Relaxed surfaces of Zr3Sr2N5 (P63/mmc)

Miller indices refer to the conventional cell with roughly a = 3.3 Å, c = 29.4 Å. A slab's termination, or an adsorbate's site, needn't be the most stable one. Unless it was free, the lattice is the bulk crystal's, which may come from another functional.

A (0001) slab with N2Sr2Zr beyond the crystal's formula (N12Sr6Zr7), relaxed in r2SCAN:
25
Lattice="3.3356 0 0 -1.6678 2.8887 0 0 0 50.5731" pbc="T T F"
Sr 0 1.926 7.764
N 1.668 0.963 9.381
Zr 0 0 10.638
N 0 1.926 11.828
Sr 1.668 0.963 13.544
N 0 0 15.433
Zr 0 1.926 16.499
N 1.668 0.963 17.955
Zr 0 1.926 19.411
N 0 0 20.486
Sr 1.668 0.963 22.358
N 0 1.926 24.082
Zr 0 0 25.287
N 1.668 0.963 26.491
Sr 0 1.926 28.216
N 0 0 30.087
Zr 1.668 0.963 31.162
N 0 1.926 32.619
Zr 1.668 0.963 34.074
N 0 0 35.14
Sr 0 1.926 37.029
N 1.668 0.963 38.745
Zr 0 0 39.935
N 0 1.926 41.192
Sr 1.668 0.963 42.809

A (0001) slab with N4Sr2Zr2 beyond the crystal's formula (N24Sr10Zr14), relaxed in r2SCAN:
48
Lattice="3.3356 0 0 0 5.7775 0 0 0 50.5731" pbc="T T F"
Sr 1.668 4.94 7.866
N 0 3.952 9.386
N 1.668 0.889 9.566
Zr 1.668 2.792 10.472
Zr 0 5.773 10.659
N 0 1.974 11.779
N 1.668 4.837 11.928
Sr 1.668 0.996 13.522
Sr 0 3.842 13.477
N 0 0.021 15.429
N 1.668 2.9 15.46
Zr 0 1.946 16.504
Zr 1.668 4.832 16.492
N 1.668 0.968 17.957
N 0 3.868 17.955
Zr 0 1.929 19.414
Zr 1.668 4.819 19.406
N 0 0.005 20.488
N 1.668 2.892 20.486
Sr 1.668 0.965 22.356
Sr 0 3.855 22.356
N 0 1.926 24.081
N 1.668 4.815 24.082
Zr 0 0 25.287
Zr 1.668 2.889 25.287
N 1.668 0.963 26.491
N 0 3.851 26.492
Sr 0 1.922 28.217
Sr 1.668 4.812 28.217
N 1.668 2.885 30.087
N 0 5.772 30.085
Zr 1.668 0.958 31.167
Zr 0 3.849 31.159
N 0 1.909 32.618
N 1.668 4.809 32.616
Zr 1.668 0.946 34.081
Zr 0 3.832 34.069
N 1.668 2.877 35.114
N 0 5.756 35.144
Sr 0 1.936 37.096
Sr 1.668 4.782 37.051
N 1.668 0.94 38.645
N 0 3.804 38.795
Zr 0 0.005 39.914
Zr 1.668 2.985 40.101
N 1.668 4.888 41.007
N 0 1.825 41.187
Sr 1.668 0.837 42.708

A (0001) slab with NZr beyond the crystal's formula (N26Sr10Zr16), relaxed in r2SCAN:
52
Lattice="3.3356 0 0 0 5.7775 0 0 0 53.5226" pbc="T T F"
Sr 1.668 1.098 7.84
N 0 0.055 9.547
N 1.668 2.798 9.705
Zr 1.668 4.738 10.517
Zr 0 1.915 10.697
N 0 3.885 12.064
N 1.668 0.939 12.153
Zr 1.668 4.828 13.503
Zr 0 1.91 13.596
N 1.668 2.892 14.626
N 0 5.774 14.634
Sr 1.668 0.958 16.508
Sr 0 3.855 16.494
N 0 1.925 18.227
N 1.668 4.813 18.227
Zr 1.668 2.889 19.427
Zr 0 5.777 19.432
N 1.668 0.961 20.639
N 0 3.851 20.637
Sr 0 1.925 22.357
Sr 1.668 4.813 22.358
N 1.668 2.888 24.234
N 0 5.777 24.234
Zr 1.668 0.96 25.307
Zr 0 3.848 25.308
N 0 1.925 26.761
N 1.668 4.814 26.761
Zr 1.668 0.96 28.215
Zr 0 3.848 28.215
N 1.668 2.888 29.289
N 0 5.777 29.289
Sr 0 1.925 31.166
Sr 1.668 4.813 31.165
N 1.668 0.961 32.884
N 0 3.851 32.886
Zr 1.668 2.889 34.096
Zr 0 5.777 34.09
N 0 1.925 35.295
N 1.668 4.813 35.296
Sr 1.668 0.958 37.015
Sr 0 3.855 37.029
N 1.668 2.892 38.897
N 0 5.774 38.888
Zr 0 1.91 39.927
Zr 1.668 4.828 40.02
N 1.668 0.939 41.37
N 0 3.885 41.459
Zr 0 1.915 42.825
Zr 1.668 4.738 43.005
N 1.668 2.798 43.818
N 0 0.055 43.976
Sr 1.668 1.098 45.683

A (0001) slab with N3Zr2 beyond the crystal's formula (N13Sr4Zr8), relaxed in r2SCAN:
25
Lattice="3.3356 0 0 -1.6678 2.8887 0 0 0 49.7742" pbc="T T F"
N 0 1.618 7.847
Zr 1.668 0.655 8.461
N 1.668 0.655 10.516
Zr 0 1.618 11.595
N 1.668 2.581 12.807
Sr 1.668 0.655 14.575
N 0 1.618 16.364
Zr 1.668 2.581 17.544
N 1.668 0.655 18.765
Sr 0 1.618 20.476
N 1.668 2.581 22.359
Zr 1.668 0.655 23.433
N 0 1.618 24.887
Zr 1.668 0.655 26.341
N 1.668 2.581 27.415
Sr 0 1.618 29.298
N 1.668 0.655 31.009
Zr 1.668 2.581 32.23
N 0 1.618 33.41
Sr 1.668 0.655 35.199
N 1.668 2.581 36.967
Zr 0 1.618 38.179
N 1.668 0.655 39.258
Zr 1.668 0.655 41.313
N 0 1.618 41.928
